Relaxed structures from a DFT study of La in place of Hf at the 180° domain wall on (010) in polar orthorhombic (Pca21) Hf0.5Zr0.5O2

They can include metastable forms and reference structures, such as a clean host or a free molecule. Learned potentials proposed many of the starting structures, and made any amorphous part.

The defect with the wall at one place (Hf27LaO112Zr28, charge -1), relaxed in r2SCAN+rVV10:
168
Lattice="5.0325 5.3034 0 -5.0325 5.3034 0 0.0008 0.0001 35.5588" pbc="T T T"
O -1.282 1.385 0.253
O -3.813 6.562 0.256
O 1.219 6.563 0.255
O -1.282 6.689 0.252
Hf 0.007 2.827 1.184
Zr -2.511 5.121 1.189
Zr 2.52 5.121 1.189
Hf 0.006 8.131 1.185
O 1.875 3.303 2.16
O -0.631 4.593 2.188
O 1.875 8.607 2.16
O -0.631 9.896 2.188
O -0.613 1.943 2.924
O -3.141 5.956 2.949
O 1.891 5.956 2.949
O -0.613 7.246 2.924
Hf 0.041 0.169 3.902
Hf 0.041 5.473 3.902
Zr -2.475 7.777 3.895
Zr 2.557 7.777 3.895
O -1.212 3.88 4.883
O -3.743 4.063 4.88
O 1.29 4.063 4.88
O -1.212 9.183 4.883
O 1.293 1.411 5.285
O -1.209 6.531 5.283
O 3.824 6.531 5.283
O 1.293 6.715 5.285
Hf 0.044 2.822 6.254
Zr -2.472 5.126 6.26
Zr 2.56 5.126 6.26
Hf 0.044 8.125 6.254
O -3.134 3.305 7.216
O 1.898 3.305 7.216
O -0.606 4.595 7.241
O -0.605 9.899 7.241
O -0.617 1.943 7.978
O -3.142 5.956 8.006
O 1.89 5.956 8.006
O -0.617 7.247 7.978
Hf 0.024 0.177 8.972
Hf 0.024 5.48 8.971
Zr -2.494 7.775 8.967
Zr 2.538 7.774 8.967
O 1.241 3.915 9.91
O -1.26 4.038 9.914
O 3.773 4.038 9.913
O 1.241 9.218 9.91
O 1.271 1.383 10.346
O -1.23 6.57 10.349
O 3.803 6.57 10.349
O 1.271 6.686 10.345
Hf -0.01 2.829 11.305
Zr -2.524 5.123 11.311
Zr 2.509 5.123 11.311
Hf -0.009 8.132 11.305
O -1.875 3.305 12.255
O 0.634 4.596 12.284
O -1.874 8.607 12.254
O 0.632 9.901 12.282
O 0.627 1.942 13.017
O -1.875 5.963 13.041
O 3.159 5.962 13.041
O 0.629 7.244 13.015
Hf -0.024 0.169 14.021
Hf -0.025 5.473 14.023
Zr -2.541 7.783 14.017
Zr 2.492 7.78 14.017
O 1.222 3.876 14.988
O -1.28 4.072 14.982
O 3.751 4.072 14.978
O 1.223 9.178 14.977
O -1.264 1.418 15.38
O -3.794 6.53 15.37
O 1.239 6.523 15.371
O -1.264 6.724 15.374
Hf -0.018 2.818 16.378
Zr -2.54 5.133 16.387
Zr 2.502 5.131 16.392
Hf -0.018 8.126 16.378
O -1.846 3.321 17.331
O -1.845 8.62 17.334
O 0.643 9.901 17.338
O 0.668 4.573 17.376
O 0.688 7.213 18.038
O 0.667 1.923 18.058
O -1.821 5.981 18.082
O 3.202 5.961 18.1
Hf 0.011 0.152 19.109
Hf 0.001 5.487 19.084
Zr -2.529 7.79 19.092
Zr 2.534 7.779 19.085
O 1.262 9.175 19.931
O -1.245 4.068 20.039
O 1.25 3.896 20.07
O 3.774 4.054 20.069
O -3.76 6.545 20.416
O 1.247 6.565 20.447
O -1.251 6.734 20.442
O -1.242 1.406 20.478
Zr -2.471 5.133 21.445
Hf 0.007 8.136 21.435
Hf -0.012 2.85 21.463
Zr 2.475 5.138 21.466
O -4.269 4.576 22.191
O 0.591 4.681 22.402
O -1.817 3.345 22.464
O -1.748 8.75 22.53
O 0.774 2.088 23.108
O -1.892 5.991 23.221
O 2.915 6.064 23.184
O 0.549 7.355 23.252
La -0.031 0.07 24.131
Hf -0.032 5.481 24.201
Zr -2.524 7.796 24.242
Zr 2.465 7.797 24.232
O 1.183 3.917 25.182
O -1.289 4.089 25.217
O 3.655 3.95 25.378
O 1.276 9.066 25.398
O 1.19 6.493 25.601
O -1.265 6.672 25.614
O 1.284 1.354 25.736
O -1.364 1.48 25.68
Hf -0.031 2.822 26.585
Zr -2.55 5.133 26.625
Zr 2.45 5.139 26.624
Hf -0.062 8.073 26.645
O 0.653 4.573 27.64
O -1.826 3.361 27.658
O -1.85 8.634 27.699
O 0.638 9.884 27.659
O 0.658 7.212 28.347
O 0.606 1.943 28.367
O -1.857 5.982 28.367
O 3.15 5.974 28.375
Hf -0.06 0.167 29.323
Hf -0.049 5.462 29.335
Zr -2.585 7.779 29.337
Zr 2.481 7.788 29.319
O 1.202 3.878 30.349
O 1.208 9.171 30.343
O -1.293 4.077 30.355
O 3.738 4.079 30.363
O -1.319 1.428 30.739
O -3.853 6.516 30.744
O 1.184 6.521 30.736
O -1.313 6.72 30.734
Hf -0.056 2.817 31.698
Zr -2.575 5.128 31.699
Zr 2.46 5.135 31.7
Hf -0.054 8.121 31.689
O -1.899 3.309 32.685
O 3.13 3.307 32.683
O 0.605 4.586 32.71
O 0.606 9.887 32.71
O 0.608 1.942 33.441
O 0.609 7.245 33.438
O -1.899 5.952 33.468
O 3.136 5.953 33.469
Hf -0.031 0.175 34.412
Hf -0.032 5.48 34.41
Zr -2.546 7.772 34.404
Zr 2.486 7.771 34.406
O -1.251 3.918 35.375
O -3.782 4.03 35.379
O 1.25 4.031 35.378
O -1.25 9.221 35.375

The defect with the wall at one place (Hf27LaO112Zr28, charge -1), relaxed in r2SCAN+rVV10:
168
Lattice="5.0325 5.3034 0 -5.0325 5.3034 0 0.0008 0.0001 35.5588" pbc="T T T"
O -1.208 1.38 0.196
O -3.74 6.568 0.199
O 1.292 6.568 0.199
O -1.208 6.683 0.195
Hf 0.072 2.827 1.155
Zr -2.447 5.12 1.16
Zr 2.586 5.12 1.161
Hf 0.072 8.13 1.154
O -3.095 3.301 2.103
O 1.937 3.302 2.105
O -0.571 4.594 2.134
O -0.569 9.899 2.131
O -0.564 1.94 2.867
O -3.096 5.959 2.891
O 1.938 5.96 2.89
O -0.567 7.242 2.865
Hf 0.087 0.166 3.871
Hf 0.088 5.471 3.872
Zr -2.429 7.777 3.867
Zr 2.604 7.781 3.867
O -1.159 3.874 4.838
O -3.688 4.069 4.828
O 1.342 4.07 4.832
O -1.16 9.176 4.826
O 1.327 1.415 5.23
O -1.176 6.521 5.221
O 3.857 6.528 5.22
O 1.327 6.721 5.224
Hf 0.081 2.816 6.228
Zr -2.439 5.129 6.241
Zr 2.603 5.13 6.237
Hf 0.081 8.124 6.227
O -3.124 3.314 7.184
O 1.909 3.319 7.181
O -0.604 4.572 7.225
O -0.58 9.899 7.188
O -0.604 1.921 7.908
O -3.139 5.959 7.949
O 1.884 5.979 7.932
O -0.624 7.211 7.888
Hf 0.062 5.485 8.934
Zr -2.471 7.777 8.935
Zr 2.592 7.789 8.941
Hf 0.053 0.151 8.959
O -1.199 9.174 9.781
O -1.187 3.894 9.92
O -3.711 4.052 9.919
O 1.308 4.066 9.889
O 1.306 1.404 10.328
O 3.823 6.543 10.266
O -1.184 6.564 10.297
O 1.314 6.733 10.292
Hf 0.076 2.849 11.313
Zr -2.412 5.138 11.316
Zr 2.534 5.133 11.295
Hf 0.056 8.135 11.286
O 4.332 4.574 12.041
O 1.881 3.344 12.314
O -0.528 4.681 12.252
O -3.221 3.446 12.38
O -0.71 2.088 12.958
O -2.851 6.063 13.034
O 1.956 5.991 13.071
O -0.486 7.355 13.102
La -4.937 5.373 13.98
Hf 0.095 5.481 14.052
Zr -2.401 7.797 14.082
Zr 2.588 7.797 14.092
O -1.12 3.918 15.032
O 1.352 4.09 15.067
O -3.591 3.95 15.228
O -1.213 9.067 15.248
O -1.126 6.493 15.452
O 1.329 6.673 15.464
O -3.605 6.783 15.53
O -1.22 1.354 15.586
Hf 0.095 2.822 16.435
Zr -2.386 5.14 16.474
Zr 2.613 5.134 16.475
Hf 0.126 8.074 16.495
O -3.119 3.332 17.549
O 1.89 3.362 17.508
O -0.589 4.574 17.49
O -0.574 9.885 17.509
O -0.542 1.944 18.217
O -3.087 5.975 18.225
O 1.92 5.983 18.216
O -0.595 7.213 18.197
Hf 0.124 0.169 19.172
Hf 0.113 5.463 19.185
Zr -2.417 7.79 19.17
Zr 2.649 7.78 19.187
O -1.138 3.879 20.199
O -3.674 4.08 20.213
O 1.357 4.078 20.205
O -1.145 9.171 20.194
O -1.116 1.213 20.594
O -1.12 6.522 20.586
O -3.649 6.732 20.589
O 1.377 6.721 20.584
Hf 0.12 2.818 21.548
Zr -2.397 5.136 21.55
Zr 2.639 5.129 21.549
Hf 0.118 8.122 21.539
O -3.066 3.307 22.533
O 1.963 3.309 22.535
O -0.541 4.586 22.56
O -0.542 9.887 22.56
O -0.544 1.942 23.291
O -3.072 5.953 23.319
O 1.963 5.952 23.318
O -0.546 7.246 23.288
Hf 0.095 0.175 24.262
Hf 0.096 5.48 24.261
Zr -2.422 7.771 24.256
Zr 2.609 7.772 24.254
O 1.314 3.917 25.225
O -1.186 4.031 25.228
O 1.314 9.221 25.225
O -1.187 9.334 25.229
O -1.156 1.259 25.665
O -1.156 6.563 25.664
O -3.688 6.689 25.661
O 1.344 6.689 25.661
Hf 0.056 2.827 26.593
Zr -2.458 5.12 26.597
Zr 2.574 5.12 26.597
Hf 0.057 8.13 26.594
O -1.813 3.302 27.568
O -4.338 4.592 27.597
O 0.694 4.592 27.597
O -1.812 8.606 27.568
O 0.675 1.942 28.333
O 0.676 7.245 28.333
O -1.829 5.955 28.357
O 3.204 5.955 28.358
Hf 0.022 0.168 29.311
Hf 0.022 5.471 29.311
Zr -2.494 7.776 29.304
Zr 2.539 7.776 29.304
O 1.275 3.878 30.291
O -1.227 4.061 30.289
O 3.806 4.061 30.289
O 1.275 9.182 30.291
O -1.23 1.41 30.694
O -3.76 6.53 30.692
O 1.272 6.53 30.692
O -1.23 6.713 30.693
Hf 0.019 2.82 31.663
Zr -2.497 5.124 31.669
Zr 2.535 5.124 31.669
Hf 0.019 8.124 31.663
O -1.835 3.304 32.625
O 0.669 4.594 32.649
O -1.835 8.607 32.624
O 0.668 9.897 32.649
O 0.68 1.942 33.386
O -1.827 5.953 33.414
O 3.205 5.953 33.414
O 0.68 7.245 33.386
Hf 0.039 0.175 34.38
Hf 0.04 5.478 34.38
Zr -2.475 7.772 34.375
Zr 2.558 7.772 34.376
O -1.177 3.913 35.319
O -3.709 4.035 35.321
O 1.323 4.035 35.322
O -1.178 9.216 35.318

The defect with the wall at one place (Hf27LaO112Zr28, charge -1), relaxed in r2SCAN+rVV10:
168
Lattice="5.0325 5.3034 0 -5.0325 5.3034 0 0.0008 0.0001 35.5588" pbc="T T T"
O -1.268 1.383 0.227
O -3.8 6.564 0.23
O 1.233 6.564 0.23
O -1.268 6.686 0.227
Hf 0.018 2.827 1.172
Zr -2.5 5.119 1.176
Zr 2.532 5.119 1.176
Hf 0.018 8.13 1.172
O 1.888 3.301 2.134
O 1.888 8.604 2.133
O -0.618 4.594 2.162
O -0.618 9.898 2.162
O -0.606 1.94 2.898
O -3.134 5.957 2.922
O 1.899 5.957 2.923
O -0.606 7.244 2.898
Hf 0.049 0.168 3.889
Hf 0.049 5.471 3.889
Zr -2.467 7.778 3.883
Zr 2.565 7.778 3.883
O -1.198 3.878 4.856
O -3.729 4.064 4.854
O 1.303 4.063 4.854
O -1.198 9.182 4.856
O 1.297 1.41 5.259
O -1.204 6.532 5.257
O 3.828 6.532 5.257
O 1.297 6.713 5.258
Hf 0.053 2.823 6.241
Zr -2.463 5.125 6.248
Zr 2.57 5.125 6.248
Hf 0.054 8.126 6.241
O -3.123 3.302 7.189
O 1.907 3.303 7.191
O -0.595 4.597 7.215
O -0.595 9.901 7.214
O -0.612 1.941 7.953
O -3.138 5.957 7.979
O 1.895 5.957 7.978
O -0.612 7.245 7.951
Hf 0.03 0.176 8.958
Hf 0.03 5.48 8.959
Zr -2.488 7.776 8.954
Zr 2.544 7.774 8.954
O 1.246 3.916 9.888
O -1.255 4.04 9.887
O 3.776 4.039 9.883
O 1.247 9.216 9.877
O 1.275 1.383 10.319
O -1.226 6.571 10.323
O 3.807 6.571 10.328
O 1.276 6.683 10.318
Hf -0.003 2.829 11.29
Zr -2.522 5.123 11.298
Zr 2.52 5.12 11.303
Hf -0.002 8.137 11.289
O -1.873 3.301 12.22
O -1.872 8.6 12.223
O 0.619 9.92 12.232
O 0.642 4.592 12.266
O 0.628 1.943 12.998
O 3.165 5.943 13.037
O -1.857 5.963 13.019
O 0.648 7.232 12.978
Hf 0.004 0.157 14.024
Hf -0.006 5.49 13.999
Zr -2.535 7.785 14.006
Zr 2.527 7.774 13.999
O 1.262 9.184 14.836
O -1.246 4.058 14.946
O 1.248 3.903 14.976
O 3.773 4.043 14.976
O -3.763 6.551 15.336
O -1.245 1.398 15.397
O 1.246 6.57 15.365
O -1.254 6.727 15.36
Hf 0.006 8.134 16.345
Hf -0.012 2.848 16.372
Zr -2.472 5.129 16.355
Zr 2.474 5.136 16.377
O -4.273 4.575 17.098
O 0.587 4.68 17.31
O -1.822 3.341 17.373
O -1.752 8.747 17.439
O 0.769 2.089 18.022
O -1.897 5.987 18.133
O 2.908 6.058 18.097
O 0.545 7.357 18.164
La -0.032 0.068 19.039
Hf -0.032 5.48 19.111
Zr 2.464 7.795 19.142
Zr -2.526 7.795 19.152
O 1.183 3.915 20.092
O -1.289 4.088 20.127
O 3.655 3.948 20.288
O 1.276 9.065 20.308
O 1.189 6.49 20.512
O -1.266 6.671 20.523
O -1.364 1.478 20.59
O -3.749 6.654 20.645
Hf -0.03 2.82 21.495
Zr -2.549 5.132 21.535
Zr 2.451 5.139 21.534
Hf -0.061 8.071 21.555
O -1.821 3.361 22.57
O 0.659 4.568 22.553
O -1.843 8.636 22.613
O 0.644 9.88 22.572
O 0.61 1.939 23.275
O -1.852 5.982 23.273
O 3.154 5.974 23.283
O 0.663 7.208 23.254
Hf -0.06 0.164 24.233
Hf -0.05 5.459 24.244
Zr -2.586 7.778 24.246
Zr 2.481 7.788 24.229
O 1.203 3.87 25.267
O -1.292 4.082 25.274
O 3.74 4.085 25.283
O 1.21 9.163 25.261
O -1.319 1.435 25.645
O -3.853 6.505 25.65
O 1.184 6.511 25.642
O -1.314 6.728 25.639
Hf -0.052 2.81 26.612
Zr -2.571 5.131 26.614
Zr 2.464 5.138 26.615
Hf -0.05 8.114 26.604
O -1.863 3.325 27.624
O -1.865 8.627 27.622
O 0.644 9.864 27.65
O 0.642 4.563 27.65
O 0.632 1.92 28.331
O 0.634 7.223 28.328
O -1.873 5.97 28.356
O 3.162 5.971 28.357
Hf -0.05 0.161 29.323
Hf -0.051 5.466 29.322
Zr -2.567 7.78 29.314
Zr 2.464 7.779 29.316
O 1.206 3.868 30.327
O -1.296 4.07 30.325
O 3.737 4.07 30.325
O 1.206 9.171 30.328
O -1.308 1.417 30.715
O -3.839 6.519 30.714
O 1.193 6.52 30.713
O -1.308 6.721 30.715
Hf -0.051 2.816 31.682
Zr -2.568 5.127 31.687
Zr 2.464 5.127 31.687
Hf -0.052 8.119 31.683
O -1.896 3.307 32.659
O 3.136 3.307 32.659
O 0.607 4.588 32.683
O 0.607 9.891 32.684
O 0.619 1.941 33.415
O -1.888 5.953 33.443
O 3.144 5.952 33.443
O 0.619 7.244 33.415
Hf -0.021 0.174 34.399
Hf -0.021 5.478 34.399
Zr -2.535 7.771 34.394
Zr 2.498 7.771 34.393
O -1.237 3.914 35.349
O -1.237 9.218 35.349
O -3.769 4.032 35.352
O 1.264 4.032 35.352

The defect with the wall at one place (Hf27LaO112Zr28, charge -1), relaxed in r2SCAN+rVV10:
168
Lattice="5.0325 5.3034 0 -5.0325 5.3034 0 0.0008 0.0001 35.5588" pbc="T T T"
O -1.264 1.383 0.226
O -3.796 6.565 0.229
O 1.236 6.565 0.23
O -1.264 6.686 0.226
Hf 0.022 2.827 1.172
Zr -2.496 5.12 1.177
Zr 2.536 5.12 1.177
Hf 0.022 8.13 1.172
O 1.89 3.302 2.136
O 1.89 8.606 2.136
O -0.617 4.592 2.164
O -0.617 9.896 2.165
O -0.602 1.939 2.896
O -3.13 5.958 2.921
O 1.902 5.958 2.921
O -0.602 7.242 2.896
Hf 0.057 0.166 3.888
Hf 0.057 5.47 3.888
Zr -2.458 7.779 3.883
Zr 2.574 7.779 3.883
O -1.189 3.872 4.863
O -3.721 4.07 4.863
O 1.312 4.07 4.862
O -1.189 9.175 4.864
O 1.305 1.419 5.254
O -1.196 6.523 5.253
O 3.836 6.523 5.253
O 1.305 6.722 5.254
Hf 0.058 2.817 6.246
Hf 0.059 8.12 6.247
Zr -2.457 5.129 6.253
Zr 2.575 5.129 6.253
O -3.146 3.319 7.217
O 1.885 3.32 7.218
O -0.619 4.578 7.242
O -0.621 9.879 7.245
O -0.627 1.92 7.932
O -0.624 7.223 7.934
O -3.153 5.979 7.957
O 1.881 5.977 7.958
Hf 0.06 0.165 8.958
Hf 0.061 5.465 8.961
Zr -2.455 7.784 8.956
Zr 2.576 7.784 8.957
O -1.175 3.87 9.919
O -3.713 4.074 9.912
O 1.325 4.072 9.923
O -1.179 9.175 9.929
O 1.307 1.418 10.312
O -1.193 6.527 10.312
O 3.839 6.526 10.315
O 1.307 6.713 10.312
Hf 0.066 2.819 11.32
Zr -2.448 5.124 11.323
Zr 2.59 5.123 11.326
Hf 0.075 8.127 11.318
O -3.083 3.28 12.215
O 1.912 3.308 12.258
O -0.583 4.595 12.285
O -0.582 9.896 12.295
O -0.595 1.929 13.022
O -3.128 5.961 13.032
O -0.606 7.237 13.011
O 1.897 5.952 13.051
Hf 0.033 5.487 14.03
Zr -2.485 7.782 14.024
Zr 2.563 7.766 14.011
Hf 0.051 0.164 14.062
O 1.275 9.194 14.822
O 1.258 3.933 14.971
O -1.239 4.035 14.95
O 3.781 4.017 14.974
O 1.288 1.408 15.368
O -1.224 6.587 15.391
O 3.811 6.567 15.43
O 1.277 6.699 15.399
Hf 0.004 8.139 16.343
Hf -0.004 2.851 16.372
Zr -2.468 5.108 16.367
Zr 2.476 5.131 16.383
O -4.327 4.62 17.047
O 0.548 4.697 17.292
O -1.864 3.32 17.356
O 3.24 3.425 17.421
O 0.722 2.118 18.061
O 2.865 6.032 18.132
O -1.937 5.971 18.156
O 0.513 7.383 18.183
La -0.032 0.067 19.04
Hf -0.039 5.487 19.114
Zr -2.539 7.795 19.158
Zr 2.458 7.786 19.153
O 1.182 3.927 20.096
O -1.289 4.082 20.123
O 3.653 3.944 20.284
O 1.276 9.07 20.31
O 1.184 6.499 20.519
O -1.27 6.667 20.529
O -1.364 1.471 20.597
O 1.28 1.355 20.651
Hf -0.033 2.823 21.497
Zr -2.55 5.133 21.536
Zr 2.45 5.139 21.534
Hf -0.064 8.073 21.556
O -1.826 3.362 22.569
O 0.653 4.572 22.553
O -1.849 8.637 22.611
O 0.638 9.883 22.571
O 0.604 1.943 23.277
O -1.858 5.983 23.277
O 3.148 5.974 23.287
O 0.656 7.213 23.258
Hf -0.064 0.167 24.233
Hf -0.052 5.462 24.246
Zr -2.588 7.78 24.247
Zr 2.478 7.79 24.23
O 1.201 3.873 25.268
O -1.294 4.083 25.273
O 3.738 4.085 25.282
O 1.208 9.165 25.262
O -1.321 1.437 25.647
O 1.182 6.513 25.643
O -1.315 6.729 25.641
O -3.855 6.507 25.651
Hf -0.053 2.812 26.613
Zr -2.572 5.133 26.615
Zr 2.463 5.139 26.615
Hf -0.051 8.116 26.604
O -1.864 3.327 27.624
O -1.867 8.629 27.622
O 0.642 9.866 27.65
O 0.641 4.565 27.65
O 0.631 1.922 28.331
O 0.633 7.225 28.328
O -1.874 5.972 28.356
O 3.162 5.972 28.358
Hf -0.05 0.163 29.324
Hf -0.051 5.468 29.323
Zr -2.567 7.781 29.315
Zr 2.464 7.78 29.316
O 1.207 3.87 30.327
O -1.295 4.071 30.325
O 3.737 4.071 30.325
O 1.206 9.173 30.328
O -1.308 1.419 30.716
O -3.839 6.521 30.714
O 1.194 6.521 30.713
O -1.307 6.723 30.715
Hf -0.05 2.817 31.682
Zr -2.567 5.128 31.688
Zr 2.465 5.128 31.687
Hf -0.05 8.12 31.683
O -1.894 3.308 32.659
O 3.138 3.308 32.659
O 0.609 4.589 32.683
O 0.609 9.892 32.684
O 0.621 1.942 33.414
O -1.886 5.954 33.443
O 3.147 5.953 33.443
O 0.621 7.245 33.414
Hf -0.018 0.175 34.399
Hf -0.018 5.479 34.399
Zr -2.532 7.771 34.394
Zr 2.5 7.771 34.394
O -1.234 3.915 35.35
O -1.234 9.218 35.35
O -3.765 4.033 35.353
O 1.267 4.033 35.353

The defect with the wall at one place (Hf27LaO112Zr28, charge -1), relaxed in r2SCAN+rVV10:
168
Lattice="5.0325 5.3034 0 -5.0325 5.3034 0 0.0008 0.0001 35.5588" pbc="T T T"
O -1.211 1.383 0.222
O -3.743 6.565 0.225
O 1.289 6.565 0.225
O -1.212 6.686 0.222
Hf 0.072 2.826 1.167
Zr -2.446 5.121 1.173
Zr 2.587 5.121 1.173
Hf 0.072 8.13 1.167
O -3.095 3.303 2.131
O 1.937 3.303 2.131
O -0.57 4.592 2.159
O -0.569 9.896 2.159
O -0.557 1.94 2.892
O -3.086 5.957 2.917
O 1.947 5.957 2.917
O -0.558 7.243 2.892
Hf 0.097 0.167 3.884
Hf 0.098 5.471 3.883
Zr -2.419 7.779 3.878
Zr 2.614 7.779 3.878
O -1.153 3.872 4.86
O -3.684 4.07 4.857
O 1.348 4.07 4.859
O -1.153 9.176 4.859
O 1.342 1.42 5.25
O -1.159 6.522 5.247
O 3.873 6.523 5.248
O 1.342 6.723 5.249
Hf 0.092 2.816 6.241
Zr -2.424 5.13 6.248
Zr 2.609 5.131 6.249
Hf 0.092 8.119 6.241
O -3.119 3.323 7.213
O 1.914 3.323 7.215
O -0.593 4.575 7.242
O -0.59 9.88 7.239
O -0.598 1.921 7.926
O -0.6 7.223 7.925
O -3.128 5.978 7.952
O 1.906 5.979 7.951
Hf 0.086 0.163 8.954
Hf 0.087 5.467 8.955
Zr -2.43 7.783 8.95
Zr 2.603 7.786 8.95
O -1.156 3.868 9.929
O -3.685 4.079 9.919
O 1.346 4.08 9.923
O -1.157 9.17 9.918
O 1.33 1.422 10.31
O -1.173 6.518 10.301
O 3.86 6.524 10.3
O 1.33 6.729 10.304
Hf 0.086 2.817 11.315
Zr -2.434 5.131 11.328
Zr 2.609 5.132 11.324
Hf 0.086 8.126 11.314
O -3.119 3.316 12.271
O 1.915 3.32 12.267
O -0.599 4.574 12.312
O -0.575 9.901 12.276
O -0.6 1.922 12.994
O -3.136 5.962 13.035
O 1.888 5.983 13.017
O -0.622 7.212 12.973
Hf 0.059 0.152 14.046
Hf 0.068 5.488 14.019
Zr -2.465 7.777 14.021
Zr 2.597 7.79 14.028
O -1.193 9.178 14.866
O -1.181 3.899 15.002
O -3.704 4.05 15.003
O 1.313 4.063 14.963
O 1.315 1.397 15.418
O -1.174 6.572 15.385
O 3.833 6.552 15.356
O 1.323 6.731 15.381
Hf 0.087 2.85 16.395
Zr -2.393 5.135 16.399
Zr 2.545 5.124 16.372
Hf 0.068 8.14 16.372
O 4.356 4.591 17.117
O -0.496 4.687 17.317
O 1.917 3.325 17.365
O -3.199 3.449 17.461
O -0.679 2.101 18.061
O -2.791 6.058 18.138
O 1.959 5.973 18.155
O -0.457 7.378 18.206
La -4.888 5.367 19.054
Hf 0.063 5.495 19.137
Zr 2.582 7.743 19.167
Zr -2.405 7.818 19.17
O 1.286 3.949 20.088
O -1.186 4.056 20.116
O 1.406 9.07 20.319
O -1.25 9.231 20.271
O 1.31 6.594 20.547
O -1.222 1.361 20.648
O -1.145 6.558 20.564
O -3.604 6.763 20.633
Hf 0.066 2.83 21.492
Zr -2.436 5.119 21.542
Zr 2.568 5.134 21.536
Hf 0.053 8.072 21.556
O 0.732 4.586 22.541
O -1.745 3.351 22.562
O -4.318 4.593 22.553
O -1.768 8.63 22.595
O 0.685 1.946 23.277
O -1.784 5.971 23.296
O 3.214 5.962 23.312
O 0.727 7.227 23.28
Hf 0.024 0.168 24.232
Hf 0.037 5.463 24.247
Zr -2.499 7.777 24.244
Zr 2.565 7.785 24.238
O 1.288 3.876 25.262
O -1.207 4.078 25.271
O 3.825 4.079 25.276
O 1.294 9.172 25.256
O -3.768 6.513 25.649
O -1.229 6.726 25.646
O -1.232 1.431 25.652
O 1.27 6.518 25.65
Hf 0.032 2.814 26.61
Zr -2.488 5.133 26.61
Zr 2.549 5.136 26.612
Hf 0.033 8.118 26.601
O -1.786 3.326 27.62
O -4.313 4.565 27.645
O 0.72 4.567 27.647
O -1.788 8.627 27.619
O 0.706 1.922 28.33
O 0.705 7.227 28.329
O -1.801 5.971 28.356
O 3.234 5.972 28.357
Hf 0.023 0.162 29.32
Hf 0.022 5.468 29.319
Zr -2.494 7.781 29.312
Zr 2.537 7.781 29.312
O 1.277 3.87 30.324
O -1.225 4.07 30.321
O 3.808 4.07 30.322
O 1.276 9.173 30.324
O -1.238 1.418 30.712
O -3.769 6.522 30.712
O 1.263 6.522 30.711
O -1.238 6.721 30.713
Hf 0.016 2.818 31.677
Zr -2.5 5.127 31.683
Zr 2.532 5.127 31.683
Hf 0.016 8.121 31.678
O -1.832 3.306 32.654
O 0.672 4.59 32.679
O -1.832 8.61 32.654
O 0.672 9.893 32.679
O 0.679 1.942 33.411
O -1.828 5.953 33.44
O 3.205 5.953 33.44
O 0.68 7.245 33.411
Hf 0.038 0.175 34.394
Hf 0.038 5.478 34.394
Zr -2.476 7.772 34.388
Zr 2.556 7.772 34.388
O -1.18 3.915 35.345
O -3.712 4.033 35.349
O 1.32 4.033 35.349
O -1.18 9.218 35.345
